Relaxed point defects in CuLuO2 (R-3m)

Each is one defect in a periodic cell, named by the atoms that it adds and removes. Nearby atoms may have rearranged, and its site needn't be the most stable one. Unless it was free, the lattice is the bulk crystal's, which may come from another functional.

Lu in place of one O atom (Cu16Lu17O31, charge +3), loosely relaxed in r2SCAN:
64
Lattice="6.8528 -3.9565 -5.691 0 7.913 -5.691 6.8528 3.9565 5.691" pbc="T T T"
Lu 6.854 0.001 -8.482
Lu 3.426 5.977 -8.454
Lu 10.28 5.977 -8.454
O 6.853 2.059 -7.569
O 5.192 4.925 -7.505
O 8.516 4.925 -7.506
Cu 3.402 2.085 -5.674
Cu 6.851 2.067 -5.729
Cu 10.304 2.084 -5.675
Cu 2.555 4.508 -5.727
Cu 11.153 4.507 -5.727
Cu 5.066 4.899 -5.683
Cu 8.641 4.901 -5.683
Cu 6.854 7.907 -5.697
Cu 5.235 -1.08 -5.644
Cu 8.471 -1.081 -5.643
Cu 3.457 7.971 -5.602
Cu 10.244 7.97 -5.601
Cu 6.853 -3.456 -5.273
O 1.553 5.035 -4.115
O 12.154 5.033 -4.115
O 3.351 1.969 -3.856
O 6.851 2.013 -3.904
O 10.353 1.967 -3.858
O 5.133 4.997 -3.867
O 8.572 4.997 -3.866
O 6.853 7.844 -3.88
O 5.105 -0.974 -3.83
O 8.601 -0.973 -3.828
O 3.507 7.965 -3.778
O 10.198 7.963 -3.778
Lu 5.127 1.03 -2.854
Lu 8.578 1.031 -2.853
Lu 3.421 3.954 -2.873
Lu 10.285 3.953 -2.874
Lu 1.761 6.946 -2.854
Lu 11.944 6.944 -2.853
Lu 6.853 -1.881 -2.8
Lu 6.853 3.969 -2.827
Lu 5.169 6.932 -2.752
Lu 8.535 6.931 -2.75
Lu 1.702 0.972 -2.672
Lu 12.003 0.971 -2.674
O 6.853 0.057 -1.817
O 1.712 3.023 -1.773
O 5.098 3.017 -1.827
O 8.608 3.017 -1.826
O 11.995 3.021 -1.776
O 3.372 5.928 -1.81
O 10.332 5.927 -1.81
O 3.46 0.025 -1.728
O 10.245 0.026 -1.727
O 6.852 5.922 -1.715
O 5.326 8.988 -1.658
O 8.379 8.987 -1.657
Lu 6.854 9.726 -0.129
Cu 5.092 3.033 -0.007
Cu 8.613 3.033 -0.006
Cu 6.851 5.861 0.111
O 5.073 3.037 1.817
O 8.633 3.037 1.819
O 6.853 5.876 1.942
Lu 6.852 2.003 2.452
O 6.852 3.679 4.093

Lu in place of one O atom (Cu16Lu17O31, charge +5), loosely relaxed in r2SCAN:
64
Lattice="6.8528 -3.9565 -5.691 0 7.913 -5.691 6.8528 3.9565 5.691" pbc="T T T"
Lu 3.422 5.948 -8.469
Lu 10.284 5.949 -8.471
O 6.853 2.04 -7.559
O 5.208 4.904 -7.513
O 8.501 4.905 -7.514
Cu 6.854 -2.855 -5.909
Cu 5.242 -1.028 -5.651
Cu 8.464 -1.027 -5.651
Cu 6.85 2.054 -5.72
Cu 2.577 4.571 -5.695
Cu 11.131 4.568 -5.696
Cu 5.083 4.884 -5.686
Cu 8.625 4.885 -5.686
Cu 3.345 2.079 -5.637
Cu 10.362 2.077 -5.638
Cu 3.457 7.905 -5.602
Cu 10.246 7.906 -5.602
O 1.517 5.145 -4.131
O 12.187 5.143 -4.13
O 6.851 1.995 -3.903
O 5.139 4.98 -3.875
O 8.568 4.981 -3.874
O 6.854 7.852 -3.877
O 5.153 -1.016 -3.839
O 8.551 -1.016 -3.839
O 3.362 1.964 -3.833
O 10.342 1.962 -3.834
O 3.455 7.912 -3.773
O 10.249 7.911 -3.773
Lu 5.129 1.027 -2.855
Lu 8.574 1.028 -2.855
Lu 3.464 3.934 -2.857
Lu 10.242 3.932 -2.857
Lu 6.853 3.959 -2.823
Lu 5.189 6.919 -2.773
Lu 8.517 6.919 -2.771
Lu 6.853 -1.815 -2.666
Lu 1.741 0.974 -2.721
Lu 11.964 0.973 -2.721
Lu 1.855 6.86 -2.67
Lu 11.85 6.86 -2.671
O 6.852 0.083 -1.788
O 1.713 3.047 -1.782
O 5.108 2.991 -1.819
O 8.599 2.992 -1.818
O 11.994 3.045 -1.783
O 3.459 5.877 -1.755
O 10.246 5.876 -1.755
O 3.471 -0.005 -1.733
O 10.234 -0.005 -1.733
O 6.852 5.915 -1.717
O 5.328 8.97 -1.663
O 8.376 8.97 -1.661
Lu 6.853 9.684 -0.176
Cu 6.854 0.022 0.012
Cu 5.108 3.016 -0.001
Cu 8.598 3.015 0
Cu 6.85 5.848 0.109
O 5.073 3.028 1.822
O 8.634 3.029 1.823
O 6.852 5.853 1.943
Lu 6.853 1.995 2.437
Lu 6.853 7.907 2.847
O 6.852 3.65 4.212

Lu in place of one O atom (Cu16Lu17O31, charge -1), loosely relaxed in r2SCAN:
64
Lattice="6.8528 -3.9565 -5.691 0 7.913 -5.691 6.8528 3.9565 5.691" pbc="T T T"
Lu 6.852 0.033 -8.49
Lu 5.062 2.964 -8.41
Lu 8.648 2.961 -8.392
Lu 3.438 5.929 -8.317
Lu 10.267 5.927 -8.319
O 5.326 4.965 -7.604
O 8.375 4.967 -7.607
O 6.85 2.035 -7.478
Cu 2.466 4.518 -5.779
Cu 11.229 4.522 -5.784
Cu 6.862 2.107 -5.652
Cu 3.524 2.416 -5.722
Cu 10.161 2.423 -5.722
Cu 4.834 4.607 -5.712
Cu 8.861 4.606 -5.712
Cu 6.848 7.861 -5.658
Cu 3.448 7.958 -5.514
Cu 10.278 7.964 -5.518
Cu 6.826 -3.268 -5.438
O 1.42 5.187 -4.124
O 12.287 5.18 -4.133
O 5.015 -0.936 -3.861
O 8.687 -0.936 -3.859
O 3.386 1.801 -3.843
O 10.317 1.803 -3.845
O 6.855 1.983 -3.834
O 5.256 5.047 -3.833
O 8.452 5.051 -3.83
O 6.853 7.799 -3.835
O 3.524 7.95 -3.689
O 10.182 7.956 -3.694
Lu 3.452 3.93 -3.152
Lu 10.254 3.931 -3.149
Lu 6.85 -1.868 -2.961
Lu 5.106 1.009 -2.79
Lu 8.6 1.01 -2.788
Lu 6.854 3.983 -2.806
Lu 1.728 0.968 -2.697
Lu 11.977 0.966 -2.709
Lu 5.143 6.886 -2.631
Lu 8.567 6.891 -2.631
O 3.352 5.715 -1.904
O 10.362 5.723 -1.91
O 6.852 0.002 -1.791
O 1.739 3.04 -1.837
O 5.063 3.009 -1.842
O 8.648 3.012 -1.84
O 11.968 3.035 -1.84
O 5.433 9.104 -1.678
O 8.274 9.107 -1.679
O 3.441 0.006 -1.641
O 10.268 0.005 -1.645
O 6.856 5.907 -1.639
Lu 6.852 9.866 -0.094
Cu 1.71 2.905 0.002
Cu 11.991 2.895 0
Cu 5.016 2.987 -0.017
Cu 8.693 3.001 -0.014
Cu 6.87 5.911 0.161
O 5.029 2.999 1.814
O 8.677 3.005 1.818
O 6.856 5.891 1.969
Lu 6.854 1.978 2.437
O 6.85 3.759 4.024

Lu in place of one O atom (Cu16Lu17O31, charge -3), loosely relaxed in r2SCAN:
64
Lattice="6.8528 -3.9565 -5.691 0 7.913 -5.691 6.8528 3.9565 5.691" pbc="T T T"
Lu 5.097 2.989 -8.457
Lu 8.609 2.987 -8.46
Lu 10.238 5.967 -8.352
Lu 6.853 -0.003 -8.343
Lu 3.469 5.966 -8.35
O 8.353 4.978 -7.651
O 5.355 4.98 -7.65
O 6.853 2.06 -7.471
Cu 2.534 4.535 -5.82
Cu 11.172 4.532 -5.822
Cu 5.656 -1.327 -5.713
Cu 8.05 -1.329 -5.715
Cu 3.58 2.42 -5.727
Cu 10.128 2.418 -5.727
Cu 4.891 4.595 -5.734
Cu 8.814 4.599 -5.734
Cu 6.853 7.888 -5.678
Cu 6.851 2.144 -5.647
Cu 3.388 7.966 -5.511
Cu 10.311 7.964 -5.509
Cu 6.855 -3.447 -5.368
O 1.431 5.087 -4.103
O 12.273 5.089 -4.101
O 6.854 7.822 -3.851
O 4.957 -0.884 -3.844
O 8.748 -0.882 -3.845
O 3.368 1.81 -3.846
O 10.338 1.811 -3.844
O 6.853 2.014 -3.831
O 5.287 5.077 -3.839
O 8.42 5.078 -3.839
O 3.524 7.975 -3.7
O 10.182 7.975 -3.698
Lu 3.43 3.952 -3.171
Lu 10.277 3.953 -3.169
Lu 6.853 -1.831 -3.096
Lu 5.094 1.018 -2.809
Lu 8.611 1.018 -2.807
Lu 6.853 4.003 -2.782
Lu 1.712 1.012 -2.601
Lu 11.992 1.011 -2.599
Lu 5.14 6.906 -2.647
Lu 8.566 6.907 -2.645
O 1.856 3.105 -1.883
O 11.851 3.105 -1.879
O 3.355 5.768 -1.938
O 10.351 5.77 -1.936
O 6.852 0.024 -1.812
O 5.069 3.032 -1.83
O 8.639 3.032 -1.829
O 5.411 9.052 -1.681
O 8.293 9.051 -1.68
O 3.441 0.022 -1.627
O 10.263 0.021 -1.626
O 6.852 5.939 -1.609
Cu 5.071 3.036 -0.001
Cu 8.635 3.035 0
Lu 6.852 9.731 -0.02
Cu 6.848 5.897 0.201
O 5.046 3.039 1.833
O 8.661 3.038 1.834
O 6.851 5.881 2.018
Lu 6.853 2.01 2.49
O 6.852 3.647 4.027

Lu in place of one O atom (Cu16Lu17O31, charge +2, atomic moments summing to 0.7 μB), loosely relaxed in r2SCAN:
64
Lattice="6.8528 -3.9565 -5.691 0 7.913 -5.691 6.8528 3.9565 5.691" pbc="T T T"
Lu 6.852 0.013 -8.457
Lu 3.426 5.966 -8.407
Lu 10.277 5.962 -8.392
O 6.855 2.064 -7.54
O 5.236 4.926 -7.526
O 8.461 4.922 -7.531
Cu 8.534 -1.064 -5.654
Cu 5.167 -1.05 -5.66
Cu 3.421 2.087 -5.701
Cu 6.853 2.087 -5.701
Cu 10.281 2.102 -5.698
Cu 2.61 4.511 -5.742
Cu 11.104 4.512 -5.743
Cu 5.092 4.887 -5.686
Cu 8.625 4.878 -5.688
Cu 6.85 7.886 -5.686
Cu 3.45 7.979 -5.578
Cu 10.244 7.971 -5.578
Cu 6.871 -3.46 -5.309
O 1.513 5.049 -4.136
O 12.215 5.063 -4.138
O 3.361 1.926 -3.872
O 10.34 1.915 -3.867
O 6.849 2.015 -3.875
O 5.183 5.015 -3.856
O 8.511 5.016 -3.854
O 6.85 7.837 -3.865
O 5.077 -0.965 -3.838
O 8.629 -0.967 -3.832
O 3.511 7.971 -3.754
O 10.197 7.969 -3.754
Lu 3.426 3.952 -2.969
Lu 10.281 3.953 -2.995
Lu 6.853 -1.88 -2.853
Lu 5.118 1.027 -2.837
Lu 8.584 1.025 -2.836
Lu 6.852 3.977 -2.788
Lu 1.757 6.944 -2.849
Lu 11.95 6.942 -2.848
Lu 1.706 0.971 -2.679
Lu 11.995 0.973 -2.678
Lu 5.16 6.932 -2.709
Lu 8.541 6.928 -2.723
O 6.849 0.04 -1.812
O 1.737 3.032 -1.791
O 5.07 3.019 -1.828
O 8.639 3.023 -1.836
O 11.966 3.037 -1.799
O 3.35 5.88 -1.849
O 10.352 5.882 -1.85
O 3.454 0.027 -1.705
O 10.248 0.029 -1.703
O 6.852 5.929 -1.683
O 5.363 9.006 -1.653
O 8.36 8.999 -1.651
Lu 6.856 9.696 -0.094
Cu 5.04 3.024 -0.002
Cu 8.664 3.027 -0.01
Cu 6.849 5.881 0.136
O 5.054 3.024 1.827
O 8.65 3.026 1.821
O 6.852 5.889 1.961
Lu 6.852 2.005 2.463
O 6.854 3.71 4.068

Lu in place of one O atom (Cu16Lu17O31, charge +4, atomic moments summing to 0.6 μB), loosely relaxed in r2SCAN:
64
Lattice="6.8528 -3.9565 -5.691 0 7.913 -5.691 6.8528 3.9565 5.691" pbc="T T T"
Lu 6.854 0 -8.506
Lu 3.427 5.965 -8.456
Lu 10.28 5.967 -8.456
O 6.853 2.053 -7.56
O 5.204 4.918 -7.506
O 8.504 4.918 -7.507
Cu 3.376 2.084 -5.655
Cu 6.851 2.071 -5.72
Cu 10.331 2.082 -5.656
Cu 2.561 4.529 -5.713
Cu 11.147 4.526 -5.714
Cu 5.074 4.888 -5.681
Cu 8.633 4.89 -5.682
Cu 6.856 -3.189 -5.598
Cu 5.258 -1.096 -5.648
Cu 8.449 -1.096 -5.647
Cu 3.443 7.952 -5.599
Cu 10.258 7.952 -5.599
O 1.533 5.095 -4.124
O 12.173 5.092 -4.124
O 6.851 2.004 -3.899
O 5.133 4.988 -3.867
O 8.573 4.989 -3.867
O 6.853 7.845 -3.885
O 5.117 -0.99 -3.834
O 8.588 -0.989 -3.833
O 3.357 1.968 -3.844
O 10.347 1.966 -3.846
O 3.482 7.943 -3.774
O 10.223 7.942 -3.774
Lu 5.127 1.028 -2.851
Lu 8.577 1.029 -2.852
Lu 3.435 3.946 -2.865
Lu 10.271 3.945 -2.865
Lu 6.853 -1.854 -2.758
Lu 6.853 3.964 -2.821
Lu 1.81 6.906 -2.757
Lu 5.181 6.927 -2.764
Lu 8.524 6.927 -2.762
Lu 11.895 6.905 -2.757
Lu 1.72 0.98 -2.699
Lu 11.985 0.98 -2.699
O 6.852 0.054 -1.812
O 1.709 3.032 -1.776
O 5.099 3.007 -1.822
O 8.608 3.007 -1.821
O 11.999 3.03 -1.778
O 3.41 5.907 -1.783
O 10.295 5.907 -1.782
O 3.46 0.015 -1.728
O 10.245 0.016 -1.727
O 6.852 5.919 -1.717
O 5.329 8.982 -1.655
O 8.376 8.982 -1.654
Lu 6.853 9.724 -0.154
Cu 6.854 -0.002 -0.004
Cu 5.096 3.023 -0.002
Cu 8.61 3.022 -0.002
Cu 6.85 5.861 0.108
O 5.073 3.032 1.823
O 8.634 3.032 1.823
O 6.852 5.871 1.939
Lu 6.853 1.991 2.447
O 6.852 3.676 4.124

Lu in place of one O atom (Cu16Lu17O31, charge -2, atomic moments summing to 0.7 μB), loosely relaxed in r2SCAN:
64
Lattice="6.8528 -3.9565 -5.691 0 7.913 -5.691 6.8528 3.9565 5.691" pbc="T T T"
Lu 6.853 0.021 -8.458
Lu 5.08 2.972 -8.428
Lu 8.625 2.971 -8.432
Lu 3.455 5.946 -8.34
Lu 10.251 5.946 -8.341
O 5.339 4.969 -7.622
O 8.368 4.966 -7.623
O 6.853 2.037 -7.478
Cu 2.5 4.529 -5.798
Cu 11.208 4.527 -5.797
Cu 5.493 -1.177 -5.689
Cu 8.214 -1.177 -5.689
Cu 6.848 2.095 -5.653
Cu 3.55 2.422 -5.718
Cu 10.161 2.421 -5.719
Cu 4.861 4.61 -5.719
Cu 8.845 4.616 -5.72
Cu 6.853 7.865 -5.659
Cu 3.411 7.948 -5.513
Cu 10.287 7.945 -5.512
Cu 6.857 -3.31 -5.406
O 1.426 5.146 -4.13
O 12.279 5.149 -4.128
O 4.998 -0.906 -3.844
O 8.708 -0.905 -3.845
O 3.378 1.805 -3.837
O 10.326 1.806 -3.837
O 6.852 1.993 -3.834
O 5.263 5.061 -3.834
O 8.444 5.06 -3.835
O 6.853 7.803 -3.836
O 3.522 7.959 -3.696
O 10.184 7.959 -3.695
Lu 3.438 3.938 -3.152
Lu 10.268 3.938 -3.151
Lu 6.853 -1.85 -3.016
Lu 5.102 1.014 -2.792
Lu 8.603 1.014 -2.792
Lu 6.853 3.993 -2.805
Lu 1.72 0.986 -2.649
Lu 11.985 0.985 -2.649
Lu 5.136 6.898 -2.63
Lu 8.568 6.898 -2.63
O 1.772 3.075 -1.864
O 11.935 3.073 -1.864
O 3.344 5.74 -1.917
O 10.36 5.74 -1.916
O 6.852 0.014 -1.791
O 5.065 3.024 -1.837
O 8.642 3.024 -1.836
O 5.421 9.081 -1.69
O 8.284 9.08 -1.689
O 3.44 0.008 -1.635
O 10.264 0.008 -1.634
O 6.853 5.917 -1.63
Lu 6.852 9.821 -0.069
Cu 5.052 3.023 -0.01
Cu 8.654 3.022 -0.009
Cu 6.847 5.892 0.175
O 5.033 3.022 1.821
O 8.673 3.023 1.822
O 6.852 5.874 1.985
Lu 6.853 1.995 2.452
O 6.853 3.695 4.013

Lu in place of one O atom (Cu16Lu17O31, charge -4, atomic moments summing to 0.7 μB), relaxed in r2SCAN:
64
Lattice="6.8528 -3.9565 -5.691 0 7.913 -5.691 6.8528 3.9565 5.691" pbc="T T T"
Lu 6.852 0.03 -8.439
Lu 3.463 5.962 -8.349
Lu 10.243 5.961 -8.349
O 5.359 4.973 -7.642
O 8.348 4.971 -7.643
O 6.853 2.086 -7.495
Cu 2.486 4.5 -5.817
Cu 4.852 4.538 -5.753
Cu 8.856 4.543 -5.755
Cu 11.224 4.499 -5.816
Cu 5.449 -1.407 -5.69
Cu 8.256 -1.405 -5.69
Cu 6.848 2.16 -5.655
Cu 3.532 2.38 -5.708
Cu 10.18 2.38 -5.709
Cu 6.852 7.838 -5.671
Cu 6.852 -3.398 -5.398
O 1.429 5.106 -4.129
O 12.278 5.11 -4.128
O 5.263 5.062 -3.87
O 8.443 5.061 -3.872
O 6.852 7.792 -3.859
O 4.999 -0.846 -3.824
O 8.707 -0.847 -3.825
O 3.381 1.803 -3.802
O 10.324 1.803 -3.802
O 6.852 1.995 -3.826
O 3.557 7.98 -3.707
O 10.147 7.98 -3.706
Lu 3.424 3.936 -3.169
Lu 10.281 3.936 -3.168
Lu 6.853 -1.846 -3.087
Lu 6.853 4.001 -2.834
Lu 1.806 6.953 -2.806
Lu 11.899 6.954 -2.803
Lu 5.071 1.003 -2.707
Lu 8.634 1.003 -2.708
Lu 5.126 6.914 -2.673
Lu 8.579 6.914 -2.675
Lu 1.718 0.973 -2.53
Lu 11.987 0.973 -2.528
O 1.787 3.123 -1.863
O 11.918 3.123 -1.864
O 3.355 5.746 -1.935
O 10.348 5.747 -1.934
O 6.853 -0.016 -1.791
O 5.071 3.062 -1.829
O 8.636 3.062 -1.829
O 5.43 9.068 -1.699
O 8.276 9.064 -1.698
O 3.457 -0.01 -1.55
O 10.247 -0.011 -1.551
O 6.852 5.92 -1.624
Lu 6.854 9.835 -0.09
Cu 5.056 3.1 -0.005
Cu 8.65 3.099 -0.004
Cu 2.415 0.216 0.233
Cu 11.288 0.219 0.234
Cu 6.846 5.871 0.194
O 5.017 3.033 1.818
O 8.69 3.033 1.818
O 6.852 5.88 2.016
Lu 6.853 2.005 2.412
O 6.853 3.633 3.872

Lu in place of one Cu atom (Cu15Lu17O32, charge +1, atomic moments summing to 0.8 μB), relaxed in r2SCAN:
64
Lattice="6.8528 -3.9565 -5.691 0 7.913 -5.691 6.8528 3.9565 5.691" pbc="T T T"
O 6.908 4.076 -9.665
Lu 6.84 -0.032 -8.472
Lu 6.835 5.905 -8.236
O 6.796 2.016 -7.584
O 5.071 4.838 -7.487
O 8.621 4.884 -7.46
Cu 7.015 1.868 -5.752
Cu 8.72 -0.082 -5.741
Cu 10.152 1.906 -5.689
Cu 3.464 2.124 -5.706
Cu 4.99 4.805 -5.662
Cu 5.174 -1.026 -5.598
Cu 1.807 4.796 -5.606
Cu 8.652 4.894 -5.643
O 8.398 -1.276 -4.063
O 3.368 7.895 -3.985
O 10.233 7.917 -3.96
O 3.452 2.044 -3.88
O 6.767 1.994 -3.927
O 11.984 4.852 -3.872
O 6.875 7.982 -3.863
O 5.185 -1.051 -3.796
O 10.358 2.042 -3.849
O 1.732 4.836 -3.777
O 5.057 4.86 -3.842
O 8.58 4.912 -3.83
Lu 8.548 0.971 -3.081
Lu 5.143 6.906 -2.952
Lu 11.996 6.915 -3.031
Lu 10.253 9.841 -2.85
Lu 5.138 0.986 -2.842
Lu 11.971 0.964 -2.823
Lu 6.833 3.928 -2.841
Lu 1.702 6.884 -2.846
Lu 8.562 6.915 -2.847
Lu 10.268 3.945 -2.743
Lu 6.848 9.887 -2.665
Lu 3.407 3.929 -2.63
O 3.345 -0.001 -1.893
O 10.172 -0.039 -1.917
O 8.532 2.861 -1.857
O 6.818 5.937 -1.859
O 6.903 0.051 -1.82
O 3.463 6.023 -1.841
O 10.328 5.987 -1.835
O 5.068 8.845 -1.824
O 5.163 2.913 -1.745
O 12.01 2.912 -1.705
O 8.594 8.864 -1.736
O 1.585 2.652 -1.649
Cu 3.408 -0.048 -0.092
Cu 10.101 -0.002 -0.089
Cu 6.958 0.118 0.006
Lu 0.784 1.222 0.003
Cu 8.496 2.77 -0.038
Cu 6.782 5.984 -0.044
Cu 5.057 8.756 -0.002
Cu 5.145 2.958 0.07
O 8.507 2.849 1.788
O 6.772 5.955 1.773
O 5.182 2.942 1.89
Lu 8.549 4.912 2.522
Lu 3.402 1.946 2.798
O 6.944 4.056 3.969

Cu in place of one O atom (Cu17Lu16O31, charge -1), relaxed in r2SCAN:
64
Lattice="6.8528 -3.9565 -5.691 0 7.913 -5.691 6.8528 3.9565 5.691" pbc="T T T"
Lu 6.854 -0.025 -8.415
O 6.853 2.07 -7.569
O 5.234 4.899 -7.599
O 8.474 4.897 -7.598
Cu 5.181 4.83 -5.754
Cu 8.529 4.831 -5.753
Cu 6.851 2.145 -5.738
Cu 3.41 2.172 -5.68
Cu 10.296 2.174 -5.682
Cu 1.888 4.738 -5.659
Cu 11.811 4.73 -5.657
Cu 5.606 -1.471 -5.627
Cu 8.103 -1.48 -5.626
Cu 6.857 -3.539 -5.391
O 3.427 2.04 -3.859
O 6.852 2.006 -3.917
O 10.275 2.043 -3.861
O 5.115 4.925 -3.916
O 8.594 4.925 -3.913
O 3.44 7.943 -3.889
O 10.262 7.942 -3.891
O 6.852 7.986 -3.864
O 5.056 -0.886 -3.836
O 8.654 -0.881 -3.834
O 1.789 4.825 -3.822
O 11.915 4.822 -3.819
Lu 6.856 -1.856 -2.97
Lu 5.125 1.021 -2.853
Lu 8.582 1.022 -2.85
Lu 6.854 3.972 -2.886
Lu 1.747 6.902 -2.942
Lu 5.149 6.931 -2.918
Lu 8.555 6.931 -2.918
Lu 11.956 6.902 -2.938
Lu 3.445 -1.949 -2.844
Lu 10.26 -1.948 -2.842
Lu 1.685 1.011 -2.806
Lu 3.44 3.94 -2.696
Lu 10.268 3.938 -2.689
Lu 6.851 9.921 -2.609
O 3.409 0.033 -1.806
O 10.304 0.035 -1.808
O 6.852 0.06 -1.82
O 5.207 2.983 -1.76
O 8.5 2.984 -1.756
O 3.421 5.998 -1.819
O 6.853 5.954 -1.846
O 10.283 5.998 -1.817
O 5.064 8.832 -1.783
O 8.64 8.833 -1.785
O 1.738 2.972 -1.744
O 11.973 2.961 -1.748
Cu 3.305 0.087 -0.002
Cu 6.855 0.144 0.004
Cu 10.393 0.079 -0.004
Cu 6.854 6.001 -0.016
Cu 5.286 2.911 0.062
Cu 8.419 2.913 0.067
Cu 6.845 10.058 0.616
O 6.856 5.991 1.807
O 5.177 2.933 1.879
O 8.526 2.937 1.884
Lu 5.167 4.965 2.866
O 6.848 4.017 3.884

Cu in place of one O atom (Cu17Lu16O31, charge -3), relaxed in r2SCAN:
64
Lattice="6.8528 -3.9565 -5.691 0 7.913 -5.691 6.8528 3.9565 5.691" pbc="T T T"
Cu 7.52 4.331 -10.525
Lu 6.838 0.018 -8.452
Lu 10.287 5.939 -8.521
Lu 3.434 5.915 -8.442
O 6.792 2.132 -7.621
O 5.245 4.812 -7.621
O 8.555 4.935 -7.456
Cu 12.793 7.394 -6.044
Cu 6.723 2.207 -5.784
Cu 5.269 4.71 -5.784
Cu 3.64 2.106 -5.722
Cu 8.535 4.919 -5.626
O 6.792 2.006 -3.957
O 5.134 4.879 -3.957
O 8.592 -0.921 -3.862
O 3.492 2.016 -3.914
O 3.503 7.902 -3.857
O 5.12 -0.933 -3.765
O 10.326 2.061 -3.837
O 11.941 4.784 -3.834
O 1.754 4.897 -3.77
O 8.606 4.968 -3.797
O 6.943 7.913 -3.838
O 10.115 7.952 -3.826
Lu 12.023 6.94 -3.307
Lu 8.58 1.039 -2.957
Lu 5.189 6.907 -2.951
Lu 6.859 3.96 -2.879
Lu 6.872 -1.876 -2.779
Lu 5.117 0.987 -2.802
Lu 3.413 3.936 -2.806
Lu 1.81 6.882 -2.783
Lu 10.34 3.968 -2.651
Lu 8.602 6.968 -2.659
Lu 6.88 9.871 -2.65
Lu 11.986 1.027 -2.644
O 10.132 0.019 -1.861
O 5.088 8.766 -1.863
O 3.355 0.053 -1.807
O 6.895 0.112 -1.785
O 1.722 2.879 -1.807
O 5.179 2.988 -1.76
O 8.516 2.954 -1.803
O 3.543 5.911 -1.783
O 6.82 5.894 -1.799
O 10.42 6.019 -1.839
O 12.023 2.991 -1.626
O 8.594 8.916 -1.622
Cu 3.025 0.029 0.028
Cu 6.98 0.123 0.038
Cu 10.5 0.112 -0.001
Cu 1.529 2.582 0.023
Cu 8.478 2.833 0.011
Cu 6.702 5.925 0.014
Cu 3.575 5.999 0.039
Cu 5.354 9.056 -0.003
Cu 5.226 3.006 0.069
Cu 12.41 1.862 0.248
Cu 7.84 9.82 0.218
O 8.604 2.866 1.815
O 6.784 6.013 1.816
O 5.14 2.971 1.885
Lu 8.549 4.935 2.681
O 6.949 4.013 3.687

Cu in place of one O atom (Cu17Lu16O31, charge -2, atomic moments summing to 0.8 μB), relaxed in r2SCAN:
64
Lattice="6.8528 -3.9565 -5.691 0 7.913 -5.691 6.8528 3.9565 5.691" pbc="T T T"
Cu 7.569 4.364 -10.605
Lu 10.289 5.939 -8.506
Lu 6.846 0.006 -8.434
Lu 3.43 5.925 -8.43
O 6.79 2.129 -7.615
O 5.242 4.811 -7.613
O 8.534 4.923 -7.479
Cu 12.776 7.38 -6.002
Cu 6.743 2.204 -5.776
Cu 5.276 4.729 -5.775
Cu 8.415 -1.293 -5.657
Cu 3.624 2.096 -5.727
Cu 8.512 4.908 -5.642
Cu 5.588 -2.06 -5.457
Cu 1.007 5.863 -5.465
O 6.809 2.003 -3.952
O 3.475 2.007 -3.918
O 5.138 4.893 -3.95
O 5.107 -0.936 -3.773
O 8.599 -0.94 -3.845
O 10.316 2.051 -3.844
O 11.957 4.793 -3.84
O 1.745 4.887 -3.776
O 8.609 4.969 -3.812
O 3.484 7.916 -3.848
O 6.931 7.913 -3.844
O 10.135 7.961 -3.842
Lu 12.007 6.929 -3.242
Lu 8.575 1.038 -2.942
Lu 6.863 3.961 -2.876
Lu 5.186 6.906 -2.942
Lu 6.853 -1.868 -2.782
Lu 5.118 0.994 -2.822
Lu 3.419 3.933 -2.821
Lu 1.809 6.863 -2.787
Lu 11.997 1.031 -2.691
Lu 10.332 3.958 -2.664
Lu 8.593 6.969 -2.675
Lu 6.889 9.875 -2.681
O 10.423 6.02 -1.851
O 10.171 0.024 -1.835
O 3.363 0.056 -1.795
O 6.889 0.1 -1.79
O 1.729 2.883 -1.794
O 5.177 2.987 -1.77
O 8.524 2.953 -1.799
O 3.529 5.915 -1.79
O 6.823 5.906 -1.801
O 5.106 8.791 -1.837
O 12.015 2.973 -1.632
O 8.584 8.914 -1.632
Cu 3.104 0.023 0.033
Cu 6.959 0.106 0.032
Cu 10.429 0.114 0.005
Cu 8.482 2.852 0.016
Cu 6.719 5.926 0.013
Cu 3.555 5.988 0.032
Cu 5.319 8.986 0.007
Cu 5.215 3.001 0.059
O 8.602 2.879 1.822
O 6.797 6.008 1.818
O 5.133 2.964 1.876
Lu 8.548 4.935 2.708
O 6.921 3.999 3.72

Cu in place of one O atom (Cu17Lu16O31, charge -4, atomic moments summing to 0.7 μB), relaxed in r2SCAN:
64
Lattice="6.8528 -3.9565 -5.691 0 7.913 -5.691 6.8528 3.9565 5.691" pbc="T T T"
Cu 7.305 4.216 -10.471
Lu 6.888 0.028 -8.427
Lu 3.469 5.951 -8.422
O 6.826 2.117 -7.584
O 5.251 4.852 -7.584
O 8.596 4.961 -7.505
Cu 12.666 7.316 -6.12
Cu 6.795 2.216 -5.755
Cu 5.31 4.77 -5.754
Cu 3.539 2.046 -5.661
Cu 8.584 4.951 -5.67
O 8.581 -0.809 -3.876
O 6.866 2.023 -3.932
O 5.185 4.935 -3.931
O 3.59 7.833 -3.869
O 5.124 -0.936 -3.832
O 3.415 1.972 -3.848
O 10.275 2.087 -3.838
O 11.97 4.811 -3.834
O 1.753 4.903 -3.83
O 8.64 4.988 -3.83
O 6.943 7.852 -3.842
O 10.153 7.962 -3.831
Lu 12.064 6.964 -3.248
Lu 6.889 -1.881 -2.871
Lu 5.133 0.977 -2.858
Lu 3.414 3.956 -2.855
Lu 6.895 3.981 -2.89
Lu 1.814 6.904 -2.867
Lu 8.585 1.033 -2.841
Lu 11.987 1.043 -2.782
Lu 5.19 6.917 -2.839
Lu 6.898 9.861 -2.797
Lu 10.353 3.987 -2.656
Lu 8.626 6.971 -2.662
Lu 1.73 0.996 -2.581
O 10.227 -0.025 -1.869
O 5.102 8.87 -1.871
O 6.875 0.092 -1.778
O 5.199 2.999 -1.84
O 3.52 5.907 -1.774
O 10.415 6.015 -1.786
O 3.546 0.005 -1.725
O 8.548 3.015 -1.748
O 12.012 2.966 -1.668
O 1.776 3.065 -1.724
O 6.887 5.89 -1.742
O 8.569 8.919 -1.674
Cu 2.622 0.076 0.035
Cu 6.997 0.06 0.036
Cu 10.379 0.091 -0.005
Cu 1.382 2.229 0.033
Cu 5.236 3.018 -0.027
Cu 3.524 6.032 0.04
Cu 5.271 8.951 -0.007
Cu 8.538 2.953 0.075
Cu 6.835 5.913 0.079
Cu 12.406 1.854 0.167
Cu 7.815 9.82 0.165
O 5.125 2.963 1.769
O 8.656 2.965 1.884
O 6.892 6.009 1.887
Lu 3.396 1.961 2.662
O 6.797 3.921 3.619
